Relaxed structures from a DFT study of these cases:
- tricarbonyl(2,3-dimethylbutadiene)ruthenium adsorbed on a full inhibitor layer of acetic acid (bound by AcOH → C2H3O2* + ½ H2; 7.6 per nm²) on bare Ru(0001)
- the reaction [C2H3O2]* + Ru(dmbd)(CO)3 → [C2H3O2]Ru(dmbd)(CO)2* + CO (Ru(dmbd)(CO)3 = tricarbonyl(2,3-dimethylbutadiene)ruthenium) at a full inhibitor layer of acetic acid (bound by AcOH → C2H3O2* + ½ H2; 7.6 per nm²) on bare Ru(0001)
- the reaction Ru(dmbd)(CO)3 → C9H9O3Ru* + H* (by C-H scission; Ru(dmbd)(CO)3 = tricarbonyl(2,3-dimethylbutadiene)ruthenium) at a full inhibitor layer of acetic acid (bound by AcOH → C2H3O2* + ½ H2; 7.6 per nm²) on bare Ru(0001)
- the reaction Ru(dmbd)(CO)3 → Ru(dmbd)(CO)2* + CO* (Ru(dmbd)(CO)3 = tricarbonyl(2,3-dimethylbutadiene)ruthenium) at a full inhibitor layer of acetic acid (bound by AcOH → C2H3O2* + ½ H2; 7.6 per nm²) on bare Ru(0001)
- tricarbonyl(2,3-dimethylbutadiene)ruthenium adsorbed on a full inhibitor layer of acetic acid (bound by AcOH → C2H3O2* + ½ H2; 7.6 per nm²), less one molecule per cell, on bare Ru(0001)
- the reaction Ru(dmbd)(CO)3 → Ru(dmbd)(CO)2* + CO* (Ru(dmbd)(CO)3 = tricarbonyl(2,3-dimethylbutadiene)ruthenium) at a full inhibitor layer of acetic acid (bound by AcOH → C2H3O2* + ½ H2; 7.6 per nm²), less one molecule per cell, on bare Ru(0001)
- the reaction Ru(dmbd)(CO)3 → C9H9O3Ru* + H* (by C-H scission; Ru(dmbd)(CO)3 = tricarbonyl(2,3-dimethylbutadiene)ruthenium) at a full inhibitor layer of acetic acid (bound by AcOH → C2H3O2* + ½ H2; 7.6 per nm²), less one molecule per cell, on bare Ru(0001)
- the reaction [C2H3O2]* + Ru(dmbd)(CO)3 → [C2H3O2]Ru(dmbd)(CO)2* + CO (Ru(dmbd)(CO)3 = tricarbonyl(2,3-dimethylbutadiene)ruthenium) at a full inhibitor layer of acetic acid (bound by AcOH → C2H3O2* + ½ H2; 7.6 per nm²), less one molecule per cell, on bare Ru(0001)

They can include metastable forms and reference structures, such as a clean host or a free molecule. Learned potentials proposed many of the starting structures, and made any amorphous part.

A slab (C31H43O25Ru101), relaxed in r2SCAN+rVV10 with the first 50 atoms held:
200
Lattice="13.485 0 0 -6.7425 11.6784 0 0 0 30" pbc="T T F"
Ru 0 1.557 6
Ru 2.697 1.557 6
Ru 5.394 1.557 6
Ru 8.091 1.557 6
Ru 10.788 1.557 6
Ru -1.349 3.893 6
Ru 1.348 3.893 6
Ru 4.045 3.893 6
Ru 6.742 3.893 6
Ru 9.439 3.893 6
Ru -2.697 6.229 6
Ru 0 6.229 6
Ru 2.697 6.229 6
Ru 5.394 6.229 6
Ru 8.091 6.229 6
Ru -4.046 8.564 6
Ru -1.349 8.564 6
Ru 1.348 8.564 6
Ru 4.045 8.564 6
Ru 6.742 8.564 6
Ru -5.394 10.9 6
Ru -2.697 10.9 6
Ru 0 10.9 6
Ru 2.697 10.9 6
Ru 5.394 10.9 6
Ru 1.348 0.779 8.126
Ru 4.045 0.779 8.126
Ru 6.742 0.779 8.126
Ru 9.439 0.779 8.126
Ru 12.136 0.779 8.126
Ru 0 3.114 8.126
Ru 2.697 3.114 8.126
Ru 5.394 3.114 8.126
Ru 8.091 3.114 8.126
Ru 10.788 3.114 8.126
Ru -1.349 5.45 8.126
Ru 1.348 5.45 8.126
Ru 4.045 5.45 8.126
Ru 6.742 5.45 8.126
Ru 9.439 5.45 8.126
Ru -2.697 7.786 8.126
Ru 0 7.786 8.126
Ru 2.697 7.786 8.126
Ru 5.394 7.786 8.126
Ru 8.091 7.786 8.126
Ru -4.046 10.121 8.126
Ru -1.349 10.121 8.126
Ru 1.348 10.121 8.126
Ru 4.045 10.121 8.126
Ru 6.742 10.121 8.126
Ru 0.004 1.56 10.247
Ru 2.703 1.553 10.233
Ru 5.394 1.553 10.245
Ru 8.089 1.553 10.234
Ru 10.791 1.568 10.249
Ru 1.348 3.895 10.248
Ru 4.052 3.891 10.239
Ru 2.693 6.227 10.238
Ru 5.406 6.222 10.224
Ru 1.349 8.562 10.248
Ru 4.034 8.572 10.211
Ru 6.759 8.561 10.246
Ru -2.702 10.891 10.245
Ru 0.002 10.891 10.243
Ru 2.698 10.902 10.248
Ru -1.344 3.896 10.259
Ru 6.742 3.898 10.257
Ru 9.44 3.904 10.263
Ru -2.722 6.231 10.281
Ru -0.005 6.224 10.253
Ru 8.085 6.247 10.294
Ru -4.053 8.53 10.273
Ru -1.356 8.55 10.258
Ru -5.392 10.877 10.256
Ru 5.403 10.9 10.26
Ru 5.418 7.803 12.228
Ru 6.767 0.742 12.27
Ru 1.365 0.751 12.26
Ru 4.053 0.769 12.274
Ru 9.472 0.793 12.275
Ru 12.112 0.802 12.285
Ru 0.045 3.11 12.303
Ru 2.689 3.119 12.259
Ru 5.383 3.065 12.294
Ru 8.088 3.101 12.257
Ru 10.81 3.149 12.291
Ru -1.366 5.437 12.306
Ru 6.682 5.429 12.342
Ru 1.351 5.478 12.289
Ru 4.054 5.455 12.264
Ru 0.047 7.768 12.282
Ru 2.758 7.805 12.279
Ru -4.044 10.101 12.286
Ru -1.356 10.099 12.266
Ru 1.348 10.134 12.293
Ru 4.053 10.097 12.287
Ru 6.747 10.177 12.345
Ru 9.383 5.43 12.363
Ru -2.645 7.773 12.351
Ru 8.075 7.802 12.755
C 6.331 7.873 13.903
O 1.355 0.644 14.299
O 6.911 0.576 14.303
O 4.138 0.842 14.323
O 9.67 0.837 14.332
O 11.901 0.862 14.346
O 8.105 3.084 14.274
O 2.562 3.163 14.293
O 11.001 3.306 14.347
O 4.14 5.43 14.298
O 0.307 7.658 14.322
O 3.022 7.939 14.348
O -1.396 9.984 14.291
O 5.275 2.777 14.357
O 0.328 3.119 14.388
O -1.426 5.274 14.385
O 1.339 5.679 14.355
O -2.251 7.925 14.428
C -4.653 8.718 14.362
O -4.118 9.813 14.413
O 4.046 9.924 14.358
O 1.287 10.312 14.378
O 6.777 10.527 14.435
O 9.061 5.1 14.472
O 6.368 5.268 14.461
C 10.783 0.82 14.923
C 4.731 1.783 14.915
C 1.47 3.174 14.92
C -1.861 4.234 14.942
C 0.853 6.695 14.922
C 3.574 8.908 14.935
C -1.764 8.965 14.942
C 0.755 11.321 14.916
C -6.136 11.529 14.936
C 8.562 4.036 14.95
C 5.199 5.268 14.953
O 6.145 7.915 15.108
Ru 8.145 7.392 15.722
C 0.435 0.201 16.385
C 10.757 0.703 16.418
H 0.092 1.231 16.416
C 4.796 1.708 16.412
C 1.616 3.262 16.412
C 8.507 3.787 16.428
C -1.631 4.02 16.405
C 5 5.113 16.426
C -3.778 6.827 16.399
C 0.896 6.786 16.416
C 3.702 8.832 16.43
C -1.591 9.106 16.424
C 0.786 11.463 16.408
H -1.185 3.036 16.504
H -4.382 9.774 16.548
H 9.087 2.886 16.623
H 2.269 4.104 16.628
H 4.147 4.462 16.581
H -0.529 9.237 16.616
H 7.823 0.803 16.65
H 5.811 1.919 16.742
H 7.473 3.568 16.695
H 1.184 7.795 16.702
H 4.685 9.194 16.728
H 7.359 9.559 16.712
H -2.105 10.017 16.736
H 4.19 11.337 16.669
H 4.479 0.723 16.752
H 9.791 0.993 16.811
H 2.098 2.354 16.769
H 4.144 2.46 16.848
H -0.977 4.779 16.815
H 1.592 6.066 16.838
H 4.762 6.089 16.846
H -0.108 6.608 16.805
H 3.567 7.808 16.764
H -0.216 11.313 16.801
H 1.397 0.142 16.892
H 11.537 1.294 16.881
H 0.676 3.397 16.929
H 5.875 4.721 16.929
C -5.157 9.105 16.917
H 2.938 9.453 16.899
H 1.463 10.75 16.869
H 6.461 11.237 16.883
H 10.921 4.03 16.957
H 8.886 4.606 17.024
O -2.887 6.409 17.013
H -1.955 8.263 16.99
H 6.308 7.089 17.596
C 7.383 6.877 17.652
H 7.496 5.798 17.795
C -4.998 8.831 18.378
C 7.983 7.66 18.772
H -3.393 10.166 18.861
C -4.392 9.901 19.227
H -4.987 10.82 19.192
H 8.411 6.153 20.231
C 7.894 7.116 20.159
H -4.299 9.607 20.273
H 6.85 6.926 20.432
H 8.32 7.786 20.906

A slab (C31H43O25Ru101), relaxed in r2SCAN+rVV10 with the first 50 atoms held:
200
Lattice="13.485 0 0 -6.7425 11.6784 0 0 0 30" pbc="T T F"
Ru 0 1.557 6
Ru 2.697 1.557 6
Ru 5.394 1.557 6
Ru 8.091 1.557 6
Ru 10.788 1.557 6
Ru -1.349 3.893 6
Ru 1.348 3.893 6
Ru 4.045 3.893 6
Ru 6.742 3.893 6
Ru 9.439 3.893 6
Ru -2.697 6.229 6
Ru 0 6.229 6
Ru 2.697 6.229 6
Ru 5.394 6.229 6
Ru 8.091 6.229 6
Ru -4.046 8.564 6
Ru -1.349 8.564 6
Ru 1.348 8.564 6
Ru 4.045 8.564 6
Ru 6.742 8.564 6
Ru -5.394 10.9 6
Ru -2.697 10.9 6
Ru 0 10.9 6
Ru 2.697 10.9 6
Ru 5.394 10.9 6
Ru 1.348 0.779 8.126
Ru 4.045 0.779 8.126
Ru 6.742 0.779 8.126
Ru 9.439 0.779 8.126
Ru 12.136 0.779 8.126
Ru 0 3.114 8.126
Ru 2.697 3.114 8.126
Ru 5.394 3.114 8.126
Ru 8.091 3.114 8.126
Ru 10.788 3.114 8.126
Ru -1.349 5.45 8.126
Ru 1.348 5.45 8.126
Ru 4.045 5.45 8.126
Ru 6.742 5.45 8.126
Ru 9.439 5.45 8.126
Ru -2.697 7.786 8.126
Ru 0 7.786 8.126
Ru 2.697 7.786 8.126
Ru 5.394 7.786 8.126
Ru 8.091 7.786 8.126
Ru -4.046 10.121 8.126
Ru -1.349 10.121 8.126
Ru 1.348 10.121 8.126
Ru 4.045 10.121 8.126
Ru 6.742 10.121 8.126
Ru 0.004 1.563 10.246
Ru 2.69 6.224 10.246
Ru 5.385 6.223 10.245
Ru -4.042 8.555 10.248
Ru 4.044 8.564 10.238
Ru 6.747 8.562 10.247
Ru -5.394 10.902 10.243
Ru 5.396 10.911 10.239
Ru 2.702 1.554 10.257
Ru 5.399 1.553 10.261
Ru 8.088 1.553 10.254
Ru 10.791 1.561 10.259
Ru -1.348 3.893 10.257
Ru 1.351 3.897 10.254
Ru 4.051 3.89 10.251
Ru 6.746 3.894 10.256
Ru 9.442 3.891 10.265
Ru -2.705 6.227 10.25
Ru -0.003 6.23 10.253
Ru 8.092 6.224 10.255
Ru -1.351 8.565 10.258
Ru 1.35 8.566 10.251
Ru -2.698 10.896 10.26
Ru -0.005 10.898 10.261
Ru 2.696 10.903 10.255
Ru 1.35 0.739 12.286
Ru 6.772 0.748 12.301
Ru 4.066 0.785 12.308
Ru 9.484 0.791 12.305
Ru 12.14 0.776 12.288
Ru 0.038 3.11 12.294
Ru 2.678 3.122 12.289
Ru 5.393 3.084 12.298
Ru 8.099 3.122 12.29
Ru 10.82 3.141 12.31
Ru -1.371 5.446 12.282
Ru 9.393 5.449 12.318
Ru 1.339 5.481 12.299
Ru 4.048 5.45 12.285
Ru 6.69 5.475 12.307
Ru -2.706 7.79 12.298
Ru 0.025 7.774 12.29
Ru 2.738 7.806 12.281
Ru 5.426 7.802 12.259
Ru 8.068 7.795 12.29
Ru -4.088 10.123 12.295
Ru -1.378 10.09 12.311
Ru 1.34 10.133 12.299
Ru 4.063 10.1 12.278
Ru 6.729 10.089 12.268
H 6.733 8.557 13.422
O 1.324 0.493 14.343
O 12.003 0.741 14.341
O 5.317 2.876 14.348
O 2.498 3.127 14.348
O 8.144 3.277 14.315
O -1.45 5.333 14.326
O 4.159 5.485 14.336
O 0.176 7.639 14.34
O -2.662 7.94 14.349
O 6.929 0.555 14.352
O 9.759 0.828 14.362
O 4.188 0.935 14.378
O 0.261 3.075 14.352
O 11.019 3.339 14.398
O 9.121 5.302 14.396
O 6.395 5.575 14.395
O 1.301 5.701 14.365
O 3.001 7.949 14.351
O -1.529 9.88 14.364
O 4.131 9.881 14.35
O -4.323 10.221 14.374
O 1.278 10.275 14.369
C 10.888 0.8 14.929
C 4.781 1.898 14.941
C 1.382 3.055 14.93
C -1.906 4.332 14.94
C 8.555 4.3 14.93
C 0.79 6.707 14.928
C -2.105 8.91 14.936
C 3.612 8.887 14.929
C -4.901 11.188 14.944
C 0.732 11.259 14.941
C 5.26 5.504 14.95
H 8.382 7.288 16.137
C 10.897 0.82 16.428
C 4.869 1.905 16.438
C 1.4 2.952 16.425
C 8.364 4.272 16.412
C -1.76 4.381 16.431
C 5.21 5.47 16.448
C 0.904 6.825 16.419
C 3.786 8.808 16.416
C -2.111 8.912 16.433
C -5.01 11.162 16.437
C 0.706 11.286 16.439
H 6.978 8.378 16.631
H 5.906 2.061 16.733
H 2.189 2.273 16.734
H 7.629 3.513 16.663
H -0.706 4.509 16.664
H 1.138 7.857 16.673
H 4.743 9.246 16.688
H -5.939 11.642 16.744
H 7.883 0.542 16.793
H 11.882 1.096 16.797
H 10.139 1.512 16.793
H 0.442 2.6 16.798
H 4.285 2.737 16.83
H 1.619 3.935 16.847
H 5.686 4.557 16.801
H 8.045 5.247 16.774
H -2.29 5.258 16.807
H 4.177 5.494 16.79
H 1.675 6.161 16.802
H 3.722 7.779 16.759
H -2.71 8.092 16.82
H -1.082 8.826 16.786
H -2.51 9.861 16.792
H -4.959 10.137 16.802
H -0.331 11.247 16.769
H 3.906 11.502 16.796
H 2.564 0.05 16.861
H 4.507 0.969 16.857
H 11.356 3.479 16.91
H 9.299 4.012 16.906
H 5.783 6.304 16.861
H -0.055 6.58 16.877
C 7.848 7.803 16.928
H 3.001 9.385 16.906
H 1.244 10.439 16.856
H 9.674 6.133 18.052
C 8.274 7.767 18.233
H 6.397 10.059 18.529
H 5.584 8.492 18.552
C 9.339 6.892 18.752
C 6.27 9.133 19.105
O 7.019 3.643 19.192
H -3.307 7.38 19.243
C 7.593 8.467 19.322
C 7.306 4.716 19.503
H 5.809 9.398 20.057
Ru 7.789 6.416 20.217
H -4.138 8.632 20.609
C 8.268 8.567 20.568
C 6.171 6.513 21.244
H 7.753 9.081 21.371
C 8.976 5.802 21.556
O 5.198 6.626 21.841
O 9.692 5.454 22.383

A slab (C31H43O25Ru101), relaxed in r2SCAN+rVV10 with the first 50 atoms held:
200
Lattice="13.485 0 0 -6.7425 11.6784 0 0 0 30" pbc="T T F"
Ru 0 1.557 6
Ru 2.697 1.557 6
Ru 5.394 1.557 6
Ru 8.091 1.557 6
Ru 10.788 1.557 6
Ru -1.349 3.893 6
Ru 1.348 3.893 6
Ru 4.045 3.893 6
Ru 6.742 3.893 6
Ru 9.439 3.893 6
Ru -2.697 6.229 6
Ru 0 6.229 6
Ru 2.697 6.229 6
Ru 5.394 6.229 6
Ru 8.091 6.229 6
Ru -4.046 8.564 6
Ru -1.349 8.564 6
Ru 1.348 8.564 6
Ru 4.045 8.564 6
Ru 6.742 8.564 6
Ru -5.394 10.9 6
Ru -2.697 10.9 6
Ru 0 10.9 6
Ru 2.697 10.9 6
Ru 5.394 10.9 6
Ru 1.348 0.779 8.126
Ru 4.045 0.779 8.126
Ru 6.742 0.779 8.126
Ru 9.439 0.779 8.126
Ru 12.136 0.779 8.126
Ru 0 3.114 8.126
Ru 2.697 3.114 8.126
Ru 5.394 3.114 8.126
Ru 8.091 3.114 8.126
Ru 10.788 3.114 8.126
Ru -1.349 5.45 8.126
Ru 1.348 5.45 8.126
Ru 4.045 5.45 8.126
Ru 6.742 5.45 8.126
Ru 9.439 5.45 8.126
Ru -2.697 7.786 8.126
Ru 0 7.786 8.126
Ru 2.697 7.786 8.126
Ru 5.394 7.786 8.126
Ru 8.091 7.786 8.126
Ru -4.046 10.121 8.126
Ru -1.349 10.121 8.126
Ru 1.348 10.121 8.126
Ru 4.045 10.121 8.126
Ru 6.742 10.121 8.126
Ru 0.004 1.563 10.246
Ru 2.69 6.224 10.247
Ru 5.385 6.223 10.245
Ru -4.042 8.556 10.248
Ru 4.044 8.564 10.238
Ru 6.747 8.562 10.247
Ru -5.394 10.902 10.243
Ru 5.396 10.911 10.239
Ru 2.702 1.554 10.257
Ru 5.399 1.553 10.261
Ru 8.088 1.553 10.254
Ru 10.791 1.561 10.259
Ru -1.348 3.893 10.257
Ru 1.351 3.897 10.254
Ru 4.051 3.891 10.251
Ru 6.746 3.894 10.256
Ru 9.442 3.891 10.265
Ru -2.705 6.227 10.25
Ru -0.003 6.23 10.253
Ru 8.093 6.224 10.255
Ru -1.351 8.565 10.258
Ru 1.35 8.566 10.251
Ru -2.698 10.896 10.26
Ru -0.005 10.898 10.261
Ru 2.696 10.903 10.256
Ru 1.35 0.739 12.285
Ru 6.772 0.747 12.301
Ru 4.066 0.786 12.308
Ru 9.484 0.791 12.305
Ru 12.14 0.777 12.288
Ru 0.038 3.11 12.294
Ru 2.678 3.122 12.29
Ru 5.393 3.084 12.298
Ru 8.099 3.121 12.29
Ru 10.82 3.141 12.31
Ru -1.371 5.446 12.282
Ru 9.393 5.449 12.318
Ru 1.339 5.482 12.3
Ru 4.049 5.45 12.285
Ru 6.69 5.475 12.306
Ru -2.706 7.79 12.298
Ru 0.025 7.774 12.29
Ru 2.738 7.806 12.282
Ru 5.426 7.802 12.259
Ru 8.069 7.795 12.29
Ru -4.088 10.123 12.295
Ru -1.378 10.09 12.311
Ru 1.34 10.133 12.299
Ru 4.063 10.1 12.278
Ru 6.73 10.089 12.268
H 6.733 8.558 13.422
O 1.325 0.494 14.343
O 12.003 0.741 14.341
O 5.318 2.877 14.348
O 2.498 3.127 14.348
O 8.144 3.276 14.314
O -1.449 5.333 14.326
O 4.162 5.487 14.337
O 0.176 7.639 14.34
O -2.662 7.939 14.349
O 4.131 9.881 14.35
O 6.929 0.554 14.352
O 9.758 0.828 14.362
O 4.189 0.936 14.379
O 0.261 3.076 14.352
O 11.02 3.339 14.398
O 9.121 5.301 14.396
O 6.397 5.577 14.394
O 1.301 5.702 14.365
O 3.002 7.949 14.352
O -1.529 9.879 14.364
O -4.322 10.222 14.374
O 1.278 10.275 14.369
C 10.888 0.8 14.929
C 4.78 1.9 14.941
C 1.382 3.057 14.93
C -1.907 4.332 14.94
C 8.554 4.299 14.93
C 0.79 6.707 14.928
C -2.104 8.908 14.936
C 3.612 8.888 14.929
C -4.899 11.19 14.943
C 0.731 11.258 14.941
C 5.262 5.508 14.95
H 8.388 7.287 16.147
C 10.896 0.818 16.428
C 4.868 1.909 16.438
C 1.398 2.958 16.426
C 8.365 4.268 16.412
C -1.765 4.382 16.431
C 5.214 5.481 16.448
C 0.904 6.827 16.419
C 3.784 8.812 16.416
C -2.107 8.909 16.433
C -5.005 11.168 16.437
C 0.703 11.283 16.439
H 6.991 8.389 16.635
H 5.906 2.058 16.733
H 2.188 2.282 16.738
H 7.6 3.537 16.656
H -0.714 4.528 16.668
H 1.141 7.859 16.672
H 4.742 9.249 16.689
H -5.933 11.647 16.745
H 7.895 0.532 16.794
H 11.884 1.084 16.798
H 10.145 1.518 16.792
H 0.44 2.606 16.799
H 4.29 2.746 16.828
H 1.615 3.943 16.844
H 5.676 4.562 16.804
H -2.311 5.249 16.806
H 8.087 5.251 16.785
H 4.183 5.522 16.792
H 1.673 6.161 16.804
H 3.717 7.784 16.763
H -2.695 8.082 16.821
H -1.077 8.837 16.785
H -2.519 9.852 16.794
H -4.951 10.144 16.804
H -0.336 11.262 16.768
H 3.894 11.503 16.795
H 2.569 0.059 16.857
H 4.499 0.977 16.86
H 11.365 3.474 16.909
H 9.289 3.961 16.9
H 5.801 6.308 16.857
H -0.056 6.585 16.877
C 7.857 7.81 16.934
H 2.999 9.392 16.903
H 1.226 10.427 16.857
H 9.673 6.134 18.072
C 8.284 7.78 18.241
H 6.425 10.087 18.516
H 5.598 8.526 18.554
C 9.342 6.9 18.765
C 6.29 9.168 19.101
O 6.982 3.682 19.193
H -3.302 7.385 19.257
C 7.608 8.492 19.324
C 7.28 4.75 19.511
H 5.831 9.446 20.05
Ru 7.782 6.445 20.226
H -4.126 8.649 20.619
C 8.279 8.59 20.573
C 6.163 6.57 21.246
H 7.764 9.112 21.372
C 8.957 5.826 21.575
O 5.187 6.712 21.833
O 9.669 5.478 22.404

A slab (C31H43O25Ru101, net moment 0.9 μB), relaxed in r2SCAN+rVV10 with the first 50 atoms held:
200
Lattice="13.485 0 0 -6.7425 11.6784 0 0 0 30" pbc="T T F"
Ru 0 1.557 6
Ru 2.697 1.557 6
Ru 5.394 1.557 6
Ru 8.091 1.557 6
Ru 10.788 1.557 6
Ru -1.349 3.893 6
Ru 1.348 3.893 6
Ru 4.045 3.893 6
Ru 6.742 3.893 6
Ru 9.439 3.893 6
Ru -2.697 6.229 6
Ru 0 6.229 6
Ru 2.697 6.229 6
Ru 5.394 6.229 6
Ru 8.091 6.229 6
Ru -4.046 8.564 6
Ru -1.349 8.564 6
Ru 1.348 8.564 6
Ru 4.045 8.564 6
Ru 6.742 8.564 6
Ru -5.394 10.9 6
Ru -2.697 10.9 6
Ru 0 10.9 6
Ru 2.697 10.9 6
Ru 5.394 10.9 6
Ru 1.348 0.779 8.126
Ru 4.045 0.779 8.126
Ru 6.742 0.779 8.126
Ru 9.439 0.779 8.126
Ru 12.136 0.779 8.126
Ru 0 3.114 8.126
Ru 2.697 3.114 8.126
Ru 5.394 3.114 8.126
Ru 8.091 3.114 8.126
Ru 10.788 3.114 8.126
Ru -1.349 5.45 8.126
Ru 1.348 5.45 8.126
Ru 4.045 5.45 8.126
Ru 6.742 5.45 8.126
Ru 9.439 5.45 8.126
Ru -2.697 7.786 8.126
Ru 0 7.786 8.126
Ru 2.697 7.786 8.126
Ru 5.394 7.786 8.126
Ru 8.091 7.786 8.126
Ru -4.046 10.121 8.126
Ru -1.349 10.121 8.126
Ru 1.348 10.121 8.126
Ru 4.045 10.121 8.126
Ru 6.742 10.121 8.126
Ru 0.004 1.563 10.246
Ru 2.69 6.224 10.247
Ru 5.385 6.223 10.245
Ru -4.042 8.555 10.248
Ru 4.044 8.564 10.238
Ru 6.747 8.562 10.247
Ru -5.394 10.902 10.243
Ru 5.396 10.911 10.239
Ru 2.702 1.554 10.257
Ru 5.399 1.553 10.261
Ru 8.089 1.553 10.254
Ru 10.791 1.562 10.26
Ru -1.348 3.893 10.257
Ru 1.351 3.897 10.254
Ru 4.051 3.89 10.251
Ru 6.746 3.895 10.257
Ru 9.442 3.891 10.266
Ru -2.705 6.227 10.252
Ru -0.003 6.23 10.253
Ru 8.093 6.224 10.255
Ru -1.351 8.565 10.258
Ru 1.35 8.566 10.251
Ru -2.698 10.896 10.26
Ru -0.005 10.898 10.261
Ru 2.696 10.903 10.256
Ru 1.35 0.739 12.284
Ru 6.772 0.748 12.301
Ru 4.066 0.785 12.307
Ru 9.484 0.791 12.304
Ru 12.141 0.776 12.289
Ru 0.038 3.11 12.294
Ru 2.679 3.122 12.289
Ru 5.393 3.084 12.298
Ru 8.099 3.121 12.29
Ru 10.82 3.141 12.311
Ru -1.371 5.446 12.282
Ru 1.339 5.481 12.299
Ru 4.048 5.45 12.284
Ru 6.691 5.475 12.308
Ru 9.393 5.45 12.32
Ru -2.707 7.79 12.299
Ru 0.025 7.774 12.29
Ru 2.738 7.806 12.282
Ru 5.427 7.803 12.258
Ru 8.068 7.796 12.288
Ru -4.088 10.122 12.294
Ru -1.377 10.091 12.309
Ru 1.34 10.133 12.299
Ru 4.064 10.1 12.278
Ru 6.73 10.088 12.267
H 6.735 8.557 13.424
O 1.329 0.496 14.346
O 12.004 0.74 14.346
O 8.144 3.274 14.319
O -1.449 5.334 14.329
O 4.157 5.481 14.338
O 0.176 7.64 14.343
O 6.931 0.554 14.355
O 9.759 0.828 14.365
O 4.188 0.932 14.38
O 5.317 2.874 14.353
O 0.262 3.076 14.355
O 2.5 3.127 14.351
O 11.02 3.339 14.402
O 9.119 5.301 14.408
O 6.394 5.578 14.404
O 1.301 5.701 14.368
O -2.661 7.941 14.354
O 3.003 7.948 14.356
O -1.526 9.882 14.365
O 4.134 9.88 14.354
O -4.325 10.219 14.379
O 1.28 10.274 14.371
C 10.888 0.798 14.93
C 4.781 1.895 14.942
C 1.383 3.056 14.93
C -1.903 4.332 14.941
C 8.558 4.294 14.935
C 0.792 6.708 14.929
C -2.099 8.911 14.937
C 3.615 8.886 14.93
C -4.899 11.19 14.943
C 0.735 11.259 14.941
C 5.256 5.499 14.952
H 8.337 7.251 16.186
C 10.895 0.816 16.431
C 4.872 1.896 16.439
C 1.4 2.957 16.427
C 8.378 4.251 16.42
C -1.751 4.38 16.433
C 0.909 6.829 16.42
C 3.791 8.806 16.419
C -2.098 8.913 16.435
C -5.007 11.171 16.439
C 0.713 11.287 16.44
C 5.2 5.448 16.451
H 5.909 2.052 16.732
H 2.195 2.287 16.739
H 7.639 3.495 16.668
H -0.698 4.521 16.661
H 1.143 7.862 16.671
H 6.95 8.372 16.662
H 4.733 9.277 16.692
H -5.943 11.64 16.741
H 7.895 0.543 16.791
H 11.885 1.069 16.803
H 10.152 1.527 16.792
H 0.444 2.597 16.8
H 4.287 2.726 16.836
H 1.608 3.944 16.846
H 5.68 4.534 16.793
H -2.29 5.25 16.811
H 8.065 5.223 16.796
H 4.165 5.463 16.788
H 1.684 6.168 16.802
H 3.759 7.774 16.759
H -2.68 8.081 16.823
H -1.067 8.844 16.784
H -2.512 9.855 16.796
H -4.94 10.151 16.811
H -0.324 11.253 16.774
H 3.875 11.505 16.797
H 2.558 0.074 16.859
H 4.512 0.958 16.855
H 11.378 3.472 16.912
H 9.316 3.981 16.903
H 5.76 6.283 16.879
H -0.048 6.582 16.882
H 2.987 9.356 16.91
H 1.25 10.439 16.858
C 7.817 7.798 16.964
H 9.69 6.195 18.089
C 8.286 7.821 18.281
H 5.657 8.733 18.545
H 6.55 10.256 18.528
C 9.366 6.967 18.778
C 6.373 9.339 19.099
O 6.939 3.775 19.192
H -3.286 7.447 19.284
C 7.661 8.609 19.328
C 7.25 4.84 19.494
H 5.921 9.624 20.05
Ru 7.757 6.546 20.191
H -4.086 8.687 20.647
C 8.319 8.661 20.59
C 6.102 6.685 21.153
H 7.813 9.193 21.386
C 8.871 5.897 21.581
O 5.112 6.82 21.715
O 9.56 5.546 22.426
